Relaxed structures from a DFT study of interstitial O in SiC (P63mc); 4H polytype, neutral

They can include metastable forms, forms that only their symmetry keeps from distorting, and reference structures, such as a clean host or a free molecule. Many lattices were held, and may come from another functional.

A supercell with the defect (36 C, 1 O and 36 Si atoms), relaxed in r2SCAN:
73
Lattice="9.228 0 0 4.614 7.9917 0 0 0 10.0714" pbc="T T T"
Si 1.527 2.642 0.003
Si 4.618 2.636 0.011
Si 7.702 2.665 0.008
Si 9.233 5.325 0.004
Si 10.78 7.977 0
C 4.635 7.559 1.713
C 4.618 2.617 1.898
C 10.758 2.652 1.897
C 7.668 2.753 1.889
C 3.046 5.219 1.872
C 6.156 5.261 1.862
C 9.231 5.334 1.894
C 7.695 7.975 1.883
C 10.803 7.974 1.883
Si 3.065 1.755 2.537
Si 6.185 1.766 2.531
Si 4.61 4.395 2.514
Si 10.765 4.43 2.524
Si 7.671 4.478 2.517
Si 6.207 6.989 2.482
Si 12.284 6.967 2.494
Si 9.249 7.111 2.517
O 8.879 0.592 2.623
Si 9.199 2.151 2.698
C 3.069 1.79 4.428
C 6.176 1.785 4.425
C 4.617 4.437 4.408
C 7.677 4.484 4.413
C 10.773 4.465 4.417
C 6.138 7.129 4.372
C 9.231 7.122 4.409
C 12.308 7.081 4.398
C 9.234 1.942 4.551
Si 3.07 0.009 5.026
Si 9.215 0.063 4.972
Si 4.623 2.664 5.038
Si 3.084 5.331 5.041
Si 9.229 5.348 5.038
Si 6.138 5.355 5.027
Si 10.783 7.99 5.028
Si 7.67 2.729 5.098
Si 10.793 2.721 5.103
C 9.23 0.009 6.894
C 4.619 2.66 6.925
C 3.077 5.316 6.922
C 6.154 5.329 6.911
C 9.232 5.331 6.925
C 7.691 7.989 6.915
C 10.776 7.988 6.919
C 1.557 2.679 6.965
C 7.678 2.684 6.963
Si 1.542 0.889 7.543
Si 4.62 0.881 7.549
Si 7.695 0.895 7.549
Si 4.614 6.209 7.519
Si 7.69 6.215 7.549
Si 3.091 3.546 7.575
Si 6.143 3.554 7.568
Si 9.233 3.56 7.57
Si 10.774 6.213 7.553
C 1.538 0.87 9.438
C 4.622 0.867 9.443
C 4.615 6.158 9.396
C 7.69 6.201 9.444
C 10.775 6.202 9.447
C 7.701 0.883 9.452
C 3.079 3.518 9.46
C 6.15 3.528 9.451
C 9.234 3.551 9.458
Si 4.618 7.926 9.981
Si 3.075 5.289 10.063
Si 6.153 5.298 10.054
Si 7.693 7.978 10.065

A supercell with the defect (128 C, 1 O and 128 Si atoms), relaxed in r2SCAN:
257
Lattice="12.304 0 0 6.152 10.6556 0 0 0 20.1428" pbc="T T T"
Si 4.605 2.643 0.002
Si 7.692 2.643 0.002
Si 10.775 2.661 0.004
Si 13.827 2.663 0.005
Si 12.301 5.327 0.003
Si 10.761 7.982 -0.001
Si 13.841 7.982 -0.001
C 6.151 10.215 1.735
C 4.598 2.64 1.892
C 7.701 2.64 1.892
C 10.751 2.735 1.892
C 13.854 2.742 1.892
C 3.081 5.317 1.88
C 6.15 5.282 1.88
C 9.221 5.314 1.881
C 12.301 5.348 1.896
C 4.58 7.87 1.862
C 7.723 7.867 1.863
C 10.76 7.989 1.887
C 13.844 7.99 1.887
C 9.198 10.642 1.884
C 12.301 10.648 1.885
C 15.402 10.643 1.884
Si 3.043 1.772 2.535
Si 6.15 1.768 2.52
Si 9.256 1.772 2.535
Si 4.609 4.419 2.519
Si 7.693 4.418 2.519
Si 10.741 4.493 2.526
Si 13.865 4.496 2.527
Si 6.152 7.05 2.51
Si 9.242 7.063 2.517
Si 12.303 7.123 2.522
Si 15.364 7.066 2.517
Si 7.737 9.603 2.479
Si 16.867 9.606 2.479
Si 10.758 9.769 2.517
Si 13.846 9.769 2.518
O 12.332 0.602 2.687
Si 12.304 2.187 2.698
C 3.056 1.795 4.427
C 6.152 1.784 4.414
C 9.246 1.795 4.427
C 4.612 4.446 4.413
C 7.691 4.446 4.414
C 10.752 4.49 4.423
C 13.857 4.492 4.423
C 6.152 7.102 4.405
C 9.224 7.118 4.411
C 12.304 7.129 4.414
C 15.385 7.12 4.411
C 7.688 9.762 4.376
C 10.762 9.783 4.409
C 13.846 9.783 4.41
C 16.923 9.767 4.373
C 12.303 1.975 4.561
Si 12.305 0.077 4.937
Si 3.061 0.007 5.025
Si 6.151 0.009 5.035
Si 9.242 0.008 5.025
Si 4.61 2.67 5.04
Si 7.691 2.671 5.04
Si 6.151 5.331 5.036
Si 9.215 5.354 5.047
Si 12.303 5.359 5.045
Si 15.392 5.355 5.047
Si 4.622 8.006 5.031
Si 7.681 8.003 5.033
Si 10.76 8.007 5.036
Si 13.846 8.008 5.036
Si 10.739 2.74 5.108
Si 13.866 2.741 5.108
C 3.069 0.01 6.916
C 6.15 0.009 6.922
C 9.232 0.01 6.916
C 12.302 0.029 6.878
C 4.613 2.674 6.928
C 7.687 2.674 6.928
C 6.15 5.337 6.925
C 9.219 5.344 6.933
C 12.302 5.345 6.931
C 15.386 5.344 6.933
C 7.685 8.004 6.92
C 10.762 8.004 6.923
C 13.842 8.004 6.923
C 16.92 8.006 6.918
C 10.744 2.698 6.972
C 13.86 2.698 6.972
Si 1.531 0.902 7.546
Si 10.768 0.902 7.547
Si 6.15 8.91 7.534
Si 4.608 0.895 7.551
Si 7.69 0.895 7.551
Si 3.088 3.571 7.58
Si 6.149 3.559 7.557
Si 9.21 3.571 7.58
Si 12.301 3.572 7.575
Si 4.617 6.232 7.557
Si 7.682 6.231 7.557
Si 10.76 6.229 7.559
Si 13.843 6.229 7.559
Si 9.221 8.891 7.55
Si 12.301 8.889 7.553
Si 15.381 8.891 7.55
C 1.533 0.894 9.445
C 4.609 0.892 9.446
C 7.687 0.892 9.446
C 10.763 0.894 9.445
C 4.613 6.224 9.45
C 7.683 6.224 9.45
C 6.148 8.892 9.436
C 9.223 8.886 9.445
C 12.3 8.884 9.447
C 15.377 8.886 9.445
C 3.08 3.562 9.465
C 6.148 3.556 9.451
C 9.216 3.562 9.465
C 12.3 3.562 9.462
C 10.76 6.222 9.452
C 13.839 6.222 9.452
Si 3.071 0.006 10.068
Si 6.149 0.005 10.069
Si 9.227 0.006 10.068
Si 12.301 0.008 10.068
Si 4.614 2.668 10.077
Si 7.684 2.668 10.077
Si 10.761 2.67 10.074
Si 13.841 2.67 10.074
Si 6.149 5.334 10.072
Si 9.222 5.337 10.077
Si 12.301 5.337 10.077
Si 15.38 5.337 10.077
Si 7.684 8.001 10.066
Si 10.762 7.999 10.07
Si 13.84 7.999 10.07
Si 16.918 8.002 10.066
C 3.073 0.002 11.957
C 6.15 0.001 11.958
C 9.226 0.002 11.957
C 12.302 0.002 11.957
C 4.613 2.663 11.963
C 7.686 2.663 11.963
C 10.763 2.665 11.961
C 13.84 2.665 11.961
C 6.15 5.328 11.959
C 9.225 5.331 11.962
C 12.302 5.332 11.962
C 15.378 5.331 11.962
C 7.687 7.994 11.955
C 10.764 7.995 11.958
C 13.84 7.995 11.958
C 16.917 7.994 11.955
Si 3.075 1.776 12.59
Si 6.151 1.776 12.592
Si 9.227 1.776 12.59
Si 12.303 1.777 12.589
Si 4.612 4.44 12.589
Si 7.689 4.44 12.589
Si 10.765 4.441 12.589
Si 13.84 4.441 12.589
Si 6.151 7.105 12.585
Si 9.227 7.106 12.587
Si 12.303 7.107 12.589
Si 15.379 7.106 12.587
Si 7.688 9.769 12.587
Si 10.764 9.77 12.588
Si 13.841 9.77 12.588
Si 16.917 9.77 12.587
C 3.075 1.772 14.484
C 6.152 1.772 14.485
C 9.229 1.772 14.483
C 12.304 1.771 14.483
C 4.613 4.435 14.482
C 7.691 4.435 14.482
C 10.767 4.436 14.482
C 13.84 4.436 14.482
C 6.152 7.099 14.478
C 9.23 7.1 14.479
C 12.304 7.102 14.483
C 15.378 7.1 14.479
C 7.69 9.764 14.481
C 10.765 9.765 14.483
C 13.842 9.765 14.483
C 16.918 9.764 14.481
Si 1.536 2.659 15.105
Si 4.612 2.658 15.106
Si 7.69 2.658 15.106
Si 10.766 2.659 15.105
Si 3.073 5.322 15.103
Si 6.151 5.32 15.101
Si 9.229 5.322 15.102
Si 12.303 5.324 15.105
Si 4.611 7.984 15.098
Si 7.691 7.984 15.098
Si 10.765 7.988 15.105
Si 13.841 7.988 15.105
Si 6.151 10.649 15.105
Si 9.226 10.651 15.105
Si 12.303 10.651 15.107
Si 15.38 10.651 15.105
C 1.534 2.655 16.992
C 4.611 2.652 16.993
C 7.69 2.652 16.993
C 10.767 2.655 16.992
C 3.071 5.314 16.989
C 6.15 5.311 16.986
C 9.23 5.314 16.989
C 12.302 5.321 16.993
C 4.608 7.973 16.981
C 7.693 7.973 16.981
C 10.764 7.983 16.993
C 13.84 7.983 16.993
C 6.15 10.639 16.996
C 9.224 10.645 16.994
C 12.302 10.646 16.994
C 15.38 10.645 16.994
Si 1.535 0.88 17.623
Si 4.61 0.875 17.625
Si 7.688 0.875 17.624
Si 10.763 0.88 17.622
Si 3.072 3.538 17.623
Si 6.149 3.534 17.623
Si 9.227 3.538 17.623
Si 12.301 3.545 17.623
Si 4.611 6.194 17.612
Si 7.688 6.194 17.613
Si 10.763 6.206 17.623
Si 13.84 6.206 17.623
Si 6.149 8.846 17.601
Si 9.223 8.867 17.62
Si 12.301 8.869 17.624
Si 15.379 8.867 17.62
C 1.527 0.879 19.523
C 4.605 0.869 19.518
C 7.69 0.869 19.518
C 10.769 0.878 19.521
C 3.068 3.531 19.517
C 6.148 3.522 19.518
C 9.229 3.531 19.518
C 12.3 3.551 19.518
C 4.61 6.177 19.5
C 7.687 6.176 19.501
C 10.76 6.205 19.518
C 13.84 6.205 19.519
C 6.148 8.814 19.481
C 9.218 8.862 19.515
C 12.3 8.866 19.518
C 15.382 8.862 19.515
Si 3.072 5.308 20.136
Si 6.149 5.296 20.134
Si 9.226 5.307 20.136
Si 4.606 7.943 20.123
Si 7.693 7.943 20.125
Si 6.149 10.59 20.067
Si 9.217 10.641 20.141
Si 12.301 10.643 20.141
Si 15.384 10.641 20.14

A supercell with the defect (36 C, 1 O and 36 Si atoms), relaxed in HSE06 with r2SCAN's correction to the forces for the k-mesh:
73
Lattice="9.2062 0 0 4.6031 7.9728 0 0 0 10.0483" pbc="T T T"
Si 4.587 2.631 0.01
Si 7.67 2.624 0.002
Si 10.715 2.659 0.018
Si 9.186 5.309 0.006
Si 7.645 7.955 0.005
C 4.541 7.56 1.704
C 4.598 2.626 1.893
C 7.681 2.62 1.899
C 10.775 2.792 1.891
C 6.164 5.221 1.871
C 3.07 5.286 1.863
C 9.197 5.321 1.891
C 7.644 7.956 1.879
C 10.712 7.957 1.881
O 0.558 0.639 2.426
Si 3.04 1.773 2.518
Si 6.138 1.752 2.532
Si 4.605 4.403 2.508
Si 7.672 4.42 2.519
Si 10.765 4.498 2.514
Si 6.138 6.988 2.491
Si 12.207 7.014 2.497
Si 9.176 7.096 2.51
Si 9.255 2.134 2.685
C 3.04 1.786 4.412
C 6.133 1.79 4.418
C 4.593 4.435 4.398
C 7.662 4.453 4.407
C 10.744 4.476 4.405
C 6.116 7.077 4.389
C 9.192 7.108 4.4
C 12.274 7.125 4.38
C 9.191 1.904 4.519
Si 3.039 0.004 5.017
Si 6.124 0.013 5.022
Si 9.204 0.051 4.996
Si 4.583 2.663 5.026
Si 6.12 5.321 5.025
Si 9.195 5.337 5.029
Si 12.276 5.343 5.017
Si 7.636 2.707 5.083
Si 10.749 2.715 5.078
C 9.19 0.004 6.893
C 4.586 2.654 6.91
C 7.644 2.667 6.944
C 10.736 2.672 6.944
C 6.127 5.3 6.9
C 9.189 5.316 6.911
C 12.257 5.313 6.894
C 7.646 7.97 6.906
C 10.722 7.969 6.902
Si 1.514 0.888 7.544
Si 4.579 0.877 7.535
Si 7.647 0.882 7.528
Si 4.588 6.18 7.499
Si 7.649 6.195 7.537
Si 10.724 6.196 7.534
Si 3.06 3.542 7.551
Si 6.111 3.533 7.556
Si 9.186 3.546 7.553
C 1.497 0.87 9.445
C 4.575 0.863 9.422
C 7.648 0.856 9.412
C 3.051 3.514 9.432
C 6.123 3.502 9.438
C 9.182 3.534 9.438
C 4.585 6.122 9.362
C 7.646 6.182 9.425
C 10.722 6.18 9.424
Si 4.571 7.883 9.946
Si 3.053 5.286 10.034
Si 6.126 5.275 10.042
Si 10.717 7.955 10.045

A supercell with the defect (36 C, 1 O and 36 Si atoms), relaxed in PBEsol with r2SCAN's correction to the forces for the k-mesh:
73
Lattice="9.2371 0 0 4.6185 7.9995 0 0 0 10.0796" pbc="T T T"
Si 4.601 2.639 0.011
Si 7.695 2.631 0.001
Si 10.75 2.667 0.019
Si 9.216 5.326 0.006
Si 7.67 7.981 0.006
C 4.557 7.59 1.713
C 4.613 2.634 1.9
C 7.704 2.624 1.902
C 10.815 2.807 1.896
C 6.186 5.236 1.875
C 3.086 5.31 1.869
C 9.229 5.338 1.897
C 7.671 7.982 1.885
C 10.746 7.984 1.887
O 0.585 0.652 2.413
Si 3.05 1.778 2.525
Si 6.157 1.757 2.54
Si 4.62 4.418 2.515
Si 7.701 4.432 2.527
Si 10.804 4.519 2.523
Si 6.163 7.005 2.5
Si 12.247 7.045 2.51
Si 9.207 7.12 2.518
Si 9.285 2.151 2.694
C 3.05 1.792 4.425
C 6.153 1.797 4.432
C 4.608 4.45 4.412
C 7.689 4.468 4.42
C 10.78 4.492 4.419
C 6.136 7.101 4.402
C 9.223 7.132 4.415
C 12.315 7.151 4.397
C 9.221 1.908 4.532
Si 3.049 0.004 5.033
Si 6.143 0.013 5.039
Si 9.235 0.052 5.011
Si 4.597 2.672 5.041
Si 6.14 5.339 5.04
Si 9.226 5.355 5.045
Si 12.317 5.362 5.033
Si 7.659 2.716 5.1
Si 10.785 2.724 5.094
C 9.221 0.003 6.914
C 4.6 2.662 6.931
C 6.148 5.317 6.921
C 9.22 5.333 6.933
C 12.297 5.331 6.915
C 7.671 7.996 6.928
C 10.756 7.995 6.925
C 7.669 2.675 6.966
C 10.771 2.68 6.966
Si 4.604 6.201 7.521
Si 1.518 0.89 7.569
Si 4.593 0.88 7.559
Si 7.671 0.884 7.552
Si 6.13 3.545 7.58
Si 3.07 3.554 7.575
Si 9.216 3.557 7.577
Si 7.674 6.215 7.56
Si 10.76 6.216 7.558
C 7.672 0.858 9.44
C 4.6 6.14 9.389
C 1.501 0.872 9.476
C 4.589 0.865 9.452
C 3.06 3.525 9.463
C 6.142 3.512 9.467
C 9.212 3.545 9.468
C 7.671 6.202 9.455
C 10.757 6.2 9.454
Si 4.584 7.907 9.976
Si 3.063 5.304 10.066
Si 6.146 5.292 10.073
Si 10.752 7.981 10.077
